Relaxed structures: amorphous Si58Al28Sr14 oxynitride with 13% N

A learned potential made each cell by melting and quenching, and set its density. DFT then relaxed only the atoms.

A cell of the glass (Al9N7O43Si18Sr4), relaxed in r2SCAN:
81
Lattice="10.3499 0 0 0 10.3499 0 0 0 10.3499" pbc="T T T"
Si 7.477 3.038 0.147
N 1.327 3.885 0.108
O 1.364 9.656 0.229
Si 10.327 2.938 0.442
O 7.844 1.695 0.944
O 6.596 4.015 1.122
O 1.236 6.391 1.07
O 5.042 1.941 1.212
Si 5.029 3.627 1.22
O 9.179 9.919 1.241
O 5.903 7.815 1.301
Si 8.012 0.479 1.976
O 10.21 2.811 2.094
Sr 2.448 8.119 2.15
O 6.565 10.222 2.271
Al 5.144 0.801 2.576
O 4.242 4.009 2.561
O 3.506 0.187 2.74
Si 6.533 7.324 2.751
O 8.135 7.105 2.918
Sr 1.315 4.825 3.112
O 5.899 5.888 3.169
O 0.886 0.768 3.359
N 8.475 1.153 3.505
Si 10.031 1.902 3.469
O 3.272 6.178 3.594
Si 4.528 5.216 3.673
Si 2.434 0.726 3.866
O 5.986 8.331 3.928
O 5.712 1.819 3.972
O 0.587 7.147 4.19
O 2.844 2.225 4.275
Al 9.133 7.322 4.351
Si 7.213 1.378 4.706
O 10.221 2.976 4.652
Al 4.387 2.583 4.966
O 4.749 4.291 5.018
O 2.615 9.961 5.022
O 8.403 8.702 5.077
Si 6.817 8.828 5.241
O 6.626 0.073 5.48
O 7.624 2.56 5.725
Si 0.698 6.999 5.893
O 9.477 6.533 6.004
Al 9.395 2.596 6.208
O 1.756 5.813 6.323
O 9.76 0.96 6.525
O 6.359 7.887 6.481
Si 2.454 9.354 6.533
O 4.376 1.809 6.55
N 0.975 8.508 6.654
O 3.766 8.625 7.036
Sr 5.986 4.012 7.314
O 4.264 5.839 7.287
Al 0.213 10.116 7.39
O 9.682 3.738 7.456
Si 2.753 5.228 7.505
Al 4.948 7.461 7.46
Si 3.148 1.821 7.633
N 2.102 0.321 7.651
N 2.759 3.511 7.776
Sr 8.303 7.601 8.049
O 7.698 5.296 8.302
Si 9.106 4.626 8.655
O 9.699 9.641 8.9
O 2.324 5.875 8.956
O 5.727 7.62 9.029
O 10.124 5.846 9.146
N 3.589 1.502 9.323
O 6.493 2.522 9.283
Al 2.721 10.154 9.538
Al 2.866 3.323 9.636
Al 5.361 1.287 9.863
O 6.047 10.053 9.952
N 8.958 3.687 10.097
Si 1.145 5.578 10.055
O 0.141 1.455 10.175
O 4.25 4.128 10.287
Si 5.395 8.594 10.267
O 3.788 8.94 10.335
Si 10.209 10.215 10.336

A cell of the glass (Al8N6O43Si18Sr4), relaxed in r2SCAN:
79
Lattice="10.2864 0 0 0 10.2864 0 0 0 10.2864" pbc="T T T"
Si 5.145 5.639 0.04
Al 9.403 7.304 0.029
Si 3.2 1.779 0.251
O 3.58 5.844 0.519
O 1.737 1.181 0.56
Al 0.009 1.479 0.648
Sr 7.633 3.788 0.572
O 4.416 0.805 0.782
Si 2.5 4.682 0.844
O 9.285 10.241 0.805
Si 5.949 0.325 0.947
O 3.257 3.24 1.034
O 6.067 5.509 1.348
O 6.779 1.569 1.625
O 9.505 7.463 1.714
O 6.115 9.354 1.93
O 10.279 2.079 2.284
O 1.791 5.173 2.269
Sr 0.111 9.734 3.03
Si 6.743 1.942 3.211
Si 9.032 7.083 3.189
O 5.347 2.799 3.312
O 7.901 3.026 3.324
O 8.152 5.765 3.443
Si 0.723 2.61 3.621
Sr 5.712 5.638 3.645
Al 6.69 9.194 3.58
N 2.441 2.408 3.702
O 8.301 8.44 3.724
Si 1.134 5.467 3.775
O 0.225 6.837 3.878
O 6.798 0.612 4.142
N 0.157 4.126 4.142
Si 4.014 2.706 4.22
Al 8.627 4.274 4.292
O 2.202 9.742 4.385
O 5.652 8.13 4.56
O 0.547 1.351 4.685
Si 2.288 1.052 4.826
O 2.274 5.805 4.91
O 4.159 4.13 4.987
O 4.083 1.344 5.098
O 7.535 4.306 5.651
Si 3.355 5.186 5.967
O 4.595 6.292 6.088
Si 5.064 7.864 6.071
Al 2.191 9.177 6.077
O 2.26 0.718 6.485
O 3.806 8.768 6.45
O 0.742 8.605 6.768
Sr 5.768 0.582 6.869
O 8.034 2.013 7.018
Si 7.248 3.434 6.97
O 6.195 8.369 7.125
O 5.673 3.07 7.151
N 2.893 4.463 7.414
O 8.25 6.681 7.635
O 0.121 5.044 7.672
N 0.851 2.486 7.912
Si 2.053 1.306 8.032
Al 9.413 1.765 8.138
Al 4.321 3.485 8.242
Si 1.362 4.108 8.203
O 7.878 4.204 8.261
Si 8.97 5.434 8.306
Si 0.37 9.158 8.255
N 9.257 10.184 8.358
Al 6.948 7.499 8.458
O 1.642 10.139 8.639
N 3.453 1.926 8.813
O 5.644 6.768 9.299
O 0.35 7.984 9.349
O 5.218 4.196 9.55
O 6.788 0.21 9.801
O 9.233 2.292 9.828
O 1.529 4.458 9.833
O 7.963 8.279 9.78
Si 8.365 9.897 9.772
O 9.067 5.649 9.919

A cell of the glass (Al8N6O42Si17Sr5), relaxed in r2SCAN:
78
Lattice="10.2681 0 0 0 10.2681 0 0 0 10.2681" pbc="T T T"
O 5.641 0.489 0.12
O 1.327 8.814 0.087
O 3.716 7.299 0.321
Si 8.806 1.362 0.466
Si 6.582 9.527 0.556
O 6.027 3.462 0.771
O 1.391 6.254 0.781
O 8.084 10.216 0.928
O 1.868 2.639 1.105
O 9.06 2.57 1.445
Si 4.745 7.206 1.709
N 5.729 8.596 1.704
O 9.375 5.458 1.811
O 5.473 5.736 1.866
Si 5.505 4.077 2.208
Si 0.598 5.905 2.165
Si 2.37 3.355 2.417
O 3.912 3.738 2.397
O 3.129 10.262 2.721
O 1.358 4.562 2.825
Al 4.791 9.67 2.946
O 5.788 0.817 2.974
O 3.787 7.533 2.983
O 0.404 0.468 3.153
O 0.62 7.018 3.324
N 6.428 3.451 3.548
Si 1.971 0.576 3.598
Sr 9.043 3.841 3.564
O 2.198 2.271 3.784
O 8.261 1.376 3.89
Si 6.602 1.796 3.895
Si 9.33 0.166 4.045
O 8.859 8.923 3.955
Al 9.707 7.501 4.48
Al 4.097 7.589 4.689
O 4.925 9.164 4.755
O 2.036 10.21 5.118
O 5.082 6.222 5.223
O 8.78 6.208 5.174
O 3.127 4.48 5.276
O 6.331 1.377 5.52
Al 2.413 2.959 5.529
O 9.834 0.312 5.643
Si 3.812 5.655 6.117
N 2.895 7.109 6.078
O 0.496 8.146 6.075
Al 5.638 10.077 6.112
O 0.809 3.037 6.184
Si 0.893 9.783 6.188
Sr 5.997 3.879 6.318
O 3.603 2.125 6.419
Si 8.848 5.821 6.785
N 8.657 4.088 7.043
Si 1.475 6.973 6.978
O 6.975 9.289 6.996
N 0.372 5.701 7.079
Sr 8.316 1.334 7.28
Si 0.111 3.994 7.305
O 4.469 10.211 7.443
O 4.393 5.278 7.554
O 1.239 10.061 7.696
Si 3.982 1.47 7.85
N 7.96 6.765 7.842
Si 7.79 8.39 8.153
O 5.353 2.294 8.325
Sr 4.71 7.641 8.271
O 2.048 7.225 8.538
O 9.107 9.29 8.49
O 0.47 3.451 8.815
O 2.816 1.641 8.944
Al 0.388 9.69 9.195
O 7.816 1.985 9.549
O 6.808 8.523 9.509
Al 1.413 2.265 9.75
O 0.017 1.008 9.949
Al 6.039 2.097 9.935
Sr 8.476 4.528 10.081
Si 2.093 7.42 10.194

A cell of the glass (Al9N7O43Si18Sr4), relaxed in r2SCAN:
81
Lattice="10.3499 0 0 0 10.3499 0 0 0 10.3499" pbc="T T T"
N 7.113 6.376 0.025
O 5.789 0.223 0.197
Si 1.918 8.711 0.155
O 3.548 9.153 0.29
O 7.291 2.559 0.373
Al 8.701 5.979 0.802
O 2.055 5.206 0.865
Sr 3.444 2.979 1.005
Al 5.47 6.239 1.051
O 5.728 4.403 1.175
O 8.312 9.51 1.22
Si 7.139 3.632 1.582
O 8.459 4.531 1.655
N 1.553 7.977 1.651
Si 2.237 6.386 1.986
O 2.791 0.834 2.091
O 6.249 7.837 2.055
O 9.054 7.297 2.17
N 3.9 6.357 2.285
Si 7.74 8.421 2.279
Sr 4.123 9.197 2.7
O 1.649 3.061 2.922
Si 0.292 7.596 2.89
O 6.949 3.099 3.11
N 1.016 6.092 3.155
Si 2.365 1.681 3.39
O 3.833 2.282 3.913
Si 4.089 5.842 3.92
O 7.717 8.818 3.941
Al 1.345 4.462 3.983
O 5.541 5.158 3.999
N 0.074 8.739 4.137
O 5.589 0.421 4.295
Si 6.584 4.001 4.422
O 1.729 0.799 4.562
O 2.96 4.915 4.566
O 4.114 7.296 4.686
Si 4.886 1.736 4.982
O 0.097 3.945 5.023
O 7.697 4.782 5.231
Si 9.097 8.832 5.239
Al 6.483 9.576 5.16
Al 1.26 9.684 5.288
O 5.919 2.904 5.416
O 8.907 7.39 5.959
O 7.971 9.966 6.005
Si 3.962 8.013 6.143
O 2.543 8.793 6.068
O 5.352 8.823 6.202
O 4.195 1.328 6.373
Al 8.21 5.849 6.445
Si 10.125 3.523 6.516
O 10.23 9.717 6.477
O 9.177 2.225 6.754
O 1.238 3.039 7.128
Al 8.989 0.577 7.171
O 9.503 4.893 7.247
O 3.86 6.921 7.353
O 7.063 6.384 7.7
Sr 0.269 7.235 7.798
Si 4.486 1.553 7.949
O 6.086 1.799 8.294
Si 2.164 3.491 8.347
O 4.095 0.067 8.525
N 2.055 5.245 8.534
N 3.681 2.867 8.637
Si 3.256 6.448 8.781
Sr 6.071 4.321 8.858
O 8.497 0.477 8.953
Si 7.121 7.374 9.029
O 8.573 8.18 8.994
O 5.816 8.416 9.097
O 2.205 7.627 9.294
Al 6.99 1.208 9.7
O 1.17 3.317 9.743
Si 4.85 9.592 9.684
O 4.418 6.084 9.823
Si 1.08 4.938 9.96
O 0.591 9.484 9.976
Al 9.162 9.516 10.016
O 10.111 5.839 10.085

A cell of the glass (Al8N6O43Si18Sr4), relaxed in r2SCAN:
79
Lattice="10.2864 0 0 0 10.2864 0 0 0 10.2864" pbc="T T T"
Al 7.673 9.618 0.201
O 4.361 4.24 0.298
Si 5.983 4.17 0.265
O 7.952 7.829 0.343
O 1.245 0.515 0.484
O 1.863 4.733 0.478
Si 9.524 7.262 0.593
O 8.909 0.4 0.651
O 10.259 8.559 1.297
O 6.386 9.686 1.347
Si 0 10.21 1.295
O 9.615 5.815 1.373
Al 4.622 9.027 1.41
O 6.497 4.483 1.805
O 3.52 8.089 2.386
Sr 8.769 3.583 2.526
O 4.702 0.351 2.562
Si 6.382 0.199 2.787
O 0.076 0.656 2.766
O 7.212 1.506 3.021
Sr 2.484 4.79 2.996
O 4.606 3.316 3.148
Si 5.794 4.41 3.336
O 2.322 2.088 3.411
Al 4.051 1.72 3.526
O 4.939 5.763 3.657
O 2.256 9.892 3.747
Si 1.3 0.901 3.812
Si 2.731 8.339 3.769
O 6.743 9.256 3.774
O 1.314 7.462 3.93
O 0.27 4.301 4.09
O 7.012 4.102 4.346
O 9.088 8.266 4.603
O 4.852 1.315 5.03
Si 7.524 8.589 5.052
Al 4.986 6.668 5.18
Si 0.248 7.789 5.187
N 3.653 7.981 5.165
O 0.635 1.136 5.289
O 6.696 7.19 5.374
Sr 7.317 1.784 5.481
Si 0.515 4.783 5.596
O 2.15 4.979 5.787
O 10.172 6.315 5.862
N 1.087 8.901 6.222
N 7.541 9.672 6.308
O 4.684 5.386 6.409
Si 4.194 1.452 6.513
O 3.441 2.907 6.526
Si 2.841 8.742 6.464
N 2.976 0.217 6.623
Si 1.238 0.355 6.624
O 10.087 3.897 6.737
Si 3.371 4.508 6.783
Sr 7.802 5.528 6.959
O 5.482 1.668 7.493
O 8.166 2.363 7.74
Si 6.766 9.186 7.658
O 5.14 9.279 7.673
O 3.052 7.996 7.912
N 0.825 1.175 8.081
Al 9.872 2.707 8.083
O 7.084 7.66 8.181
O 2.961 4.693 8.348
Al 6.804 1.77 8.638
Si 4.075 8.851 8.853
O 7.128 10.253 8.947
Si 1.976 0.975 9.391
O 3.237 10.16 9.427
O 9.92 3.671 9.533
O 10.181 6.74 9.489
O 6.552 5.391 9.628
O 2.697 2.407 9.686
Al 6.429 7.123 9.727
Si 2.959 3.997 9.811
O 6.492 2.736 10.047
N 4.914 8.116 10.122
Al 0.235 5.127 10.179

A cell of the glass (Al9N7O43Si18Sr4), relaxed in r2SCAN:
81
Lattice="10.3499 0 0 0 10.3499 0 0 0 10.3499" pbc="T T T"
O 8.909 2.763 0.101
O 6.671 4.22 0.071
O 9.03 8.513 0.255
O 2.032 5.802 0.533
O 5.446 0.221 0.72
Al 8.109 4.144 1.033
Al 6.731 6.767 1.014
N 4.107 3.594 1.064
Al 2.367 4.213 1.092
O 8.278 5.913 1.173
O 1.772 0.209 1.31
O 8.368 0.42 1.4
Si 8.384 9.143 1.626
N 6.824 8.475 1.788
Si 5.526 9.605 2.013
O 5.706 5.955 2.217
O 3.909 9.337 2.37
Si 4.43 2.829 2.579
Si 2.681 0.059 2.651
O 5.911 2.21 2.744
O 8.281 3.791 2.696
O 0.185 2.025 2.79
O 1.838 4.318 2.823
O 9.391 8.777 2.875
N 3.19 1.699 2.99
Al 1.634 2.628 3.417
Al 9.05 2.486 3.517
Si 4.923 5.69 3.56
Sr 8.616 5.973 3.561
O 0.74 7.014 3.572
O 5.912 10.143 3.557
O 4.528 4.072 3.762
O 3.552 6.466 3.836
Al 1.953 5.8 3.927
Si 0.34 8.573 3.866
N 1.59 9.776 3.921
Si 6.395 1.299 4.024
O 7.968 1.305 4.153
O 5.974 6.14 4.791
O 9.526 3.35 5.014
O 1.667 2.326 5.174
O 5.622 1.543 5.425
O 10.003 8.508 5.394
Al 1.466 0.454 5.47
O 1.646 5.22 5.559
Sr 4.988 9.466 5.845
Si 0.191 2.576 5.988
O 7.711 7.374 6.238
O 10.342 0.991 6.287
Sr 4.562 3.514 6.31
Si 6.494 6.249 6.349
O 2.796 0.064 6.56
Si 9.286 7.751 6.64
O 6.795 4.78 6.847
O 9.927 6.275 6.829
Si 0.801 5.194 6.947
O 5.274 6.914 7.247
N 0.275 3.558 7.356
O 2.949 2.413 7.805
Si 3.272 0.801 7.944
O 9.364 8.658 7.968
O 4.804 0.238 8.107
Sr 8.003 3.172 8.082
N 1.717 5.339 8.365
Al 1.68 3.447 8.567
Si 4.862 6.545 8.843
O 4.591 4.919 8.985
O 5.385 2.492 9.143
O 3.458 7.292 9.126
O 2.462 0.362 9.246
O 7.568 0.879 9.239
Si 10.06 8.94 9.435
Al 5.807 0.82 9.492
Si 2.002 6.606 9.475
O 0.987 7.917 9.474
N 10.231 0.36 9.745
O 6.045 7 9.781
Si 5.168 3.797 10.08
Si 1.398 0.964 10.301
Si 8.765 1.134 10.335
O 1.568 2.706 10.257
